Relaxed structures from a DFT study of a vacancy of C next to a vacancy of Si in SiC (P63mc); 4H polytype, on the hexagonal site of C and the hexagonal site of Si

They can include metastable forms, forms that only their symmetry keeps from distorting, and reference structures, such as a clean host or a free molecule. Many lattices were held, and may come from another functional. Learned potentials proposed many of the starting structures, and made any amorphous part.

A supercell with the defect (79 C and 79 Si atoms, charge +1, net moment 3 μB), relaxed in HSE06:
158
Lattice="-6.1558 10.6622 0 7.6948 -2.6655 -10.0772 -12.3116 -5.3311 0" pbc="T T T"
Si -0.007 -5.328 -10.07
Si -1.542 -2.668 -10.076
Si 1.547 -2.662 -10.071
Si -3.078 -0.01 -10.069
Si 0.006 0.004 -10.072
Si 1.535 2.661 -10.074
Si 0.008 5.334 -10.068
Si -4.638 2.653 -10.037
Si -1.517 2.65 -10.036
Si -3.079 5.355 -10.036
C -6.157 -5.333 -8.193
C -3.076 -5.331 -8.192
C -7.696 -2.664 -8.191
C -4.617 -2.665 -8.192
C -1.538 -2.665 -8.188
C 1.539 -2.668 -8.187
C 4.616 -2.672 -8.192
C -9.232 0.001 -8.188
C -6.154 0.004 -8.192
C -3.076 0.001 -8.186
C -0.003 0.002 -8.187
C 3.075 0.001 -8.193
C -10.77 2.665 -8.19
C -7.69 2.666 -8.192
C -4.606 2.672 -8.177
C -1.547 2.671 -8.176
C 1.535 2.667 -8.188
C -6.153 5.332 -8.186
C -3.077 5.321 -8.176
C 0.001 5.331 -8.183
Si -4.617 -6.221 -7.565
Si -6.158 -3.555 -7.566
Si -3.079 -3.555 -7.564
Si -0.003 -3.553 -7.554
Si -7.695 -0.889 -7.558
Si -4.618 -0.889 -7.563
Si -1.54 -0.892 -7.554
Si 1.539 -0.888 -7.557
Si 4.613 -0.89 -7.568
Si -9.233 1.777 -7.557
Si -6.163 1.773 -7.552
Si 0.007 1.773 -7.551
Si 3.078 1.777 -7.559
Si -7.695 4.442 -7.563
Si 1.542 4.444 -7.554
Si -3.078 7.115 -7.552
Si 0.003 7.11 -7.555
Si -3.078 1.768 -7.54
Si -4.624 4.447 -7.54
Si -1.531 4.447 -7.54
C -7.705 -6.226 -5.678
C -9.235 -3.554 -5.664
C -6.159 -3.554 -5.672
C -3.078 -3.554 -5.67
C -10.773 -0.888 -5.661
C -7.695 -0.889 -5.663
C -4.618 -0.88 -5.675
C -1.541 -0.89 -5.661
C 1.536 -0.889 -5.663
C -12.312 1.777 -5.662
C -9.234 1.778 -5.663
C -6.156 1.777 -5.661
C -3.078 1.777 -5.655
C -0.002 1.777 -5.661
C -10.774 4.441 -5.671
C -7.688 4.439 -5.674
C -4.617 4.442 -5.655
C -1.539 4.443 -5.655
C -6.157 7.108 -5.66
C -3.079 7.105 -5.661
Si -6.154 -5.33 -5.068
Si -4.618 -2.67 -5.067
Si -9.238 5.334 -5.066
Si -10.771 -2.664 -5.039
Si -7.694 -2.666 -5.044
Si -1.54 -2.666 -5.041
Si -12.309 0.002 -5.036
Si -9.233 0.001 -5.04
Si -6.156 -0.001 -5.039
Si -3.078 -0.002 -5.036
Si -0.001 -0.001 -5.038
Si 3.078 0.001 -5.042
Si -10.772 2.667 -5.043
Si -7.696 2.667 -5.039
Si -4.618 2.665 -5.033
Si -1.538 2.666 -5.033
Si -6.157 5.333 -5.036
Si -3.077 5.331 -5.033
Si -4.618 7.998 -5.038
Si -1.538 7.997 -5.04
C -7.699 -2.664 -3.151
C -4.615 -2.463 -3.227
C -12.492 5.226 -3.229
C -9.055 5.229 -3.227
C -9.247 -5.33 -3.149
C -10.774 -2.666 -3.149
C -12.31 -0.002 -3.148
C -9.235 -0.002 -3.149
C -6.163 0.006 -3.147
C -3.071 0.008 -3.145
C -0.002 0 -3.149
C -13.855 2.652 -3.147
C -10.773 2.66 -3.15
C -7.691 2.655 -3.146
C -4.618 2.663 -3.146
C -1.538 2.667 -3.147
C -6.142 5.332 -3.144
C -3.076 5.327 -3.146
C -7.689 7.998 -3.149
C -4.614 7.997 -3.149
Si -10.777 -4.441 -2.522
Si -7.703 -4.43 -2.524
Si -12.31 -1.777 -2.52
Si -9.237 -1.776 -2.522
Si -6.171 -1.777 -2.523
Si -3.061 -1.777 -2.522
Si -13.85 0.882 -2.52
Si -10.772 0.884 -2.521
Si -7.698 0.885 -2.522
Si -4.617 0.886 -2.521
Si -1.534 0.892 -2.52
Si -12.305 3.539 -2.522
Si -9.24 3.539 -2.523
Si -15.387 3.555 -2.523
Si -6.156 3.554 -2.521
Si -3.078 3.552 -2.52
Si -7.683 6.232 -2.521
Si -4.608 6.221 -2.52
Si -6.15 8.887 -2.521
C -10.762 -4.442 -0.625
C -12.312 -1.78 -0.624
C -9.231 -1.778 -0.624
C -6.15 -1.807 -0.626
C -13.846 0.898 -0.624
C -10.772 0.888 -0.623
C -7.698 0.886 -0.623
C -4.615 0.885 -0.623
C -1.537 0.877 -0.624
C -15.384 3.556 -0.626
C -12.285 3.576 -0.626
C -9.258 3.571 -0.627
C -6.16 3.556 -0.624
C -3.077 3.555 -0.624
C -13.818 6.23 -0.625
C -7.723 6.23 -0.623
C -4.624 6.223 -0.623
C -9.238 8.852 -0.625
C -6.154 8.884 -0.623
Si -10.773 -2.666 -0.003
Si -12.313 -0.004 -0.002
Si -3.083 -0.005 0.001
Si -16.927 2.666 0
Si -13.854 2.67 0
Si -4.617 2.667 -0.003
Si -1.542 2.662 -0.003
Si -18.463 5.329 -0.001
Si -15.386 5.325 0
Si -3.081 5.333 -0.001
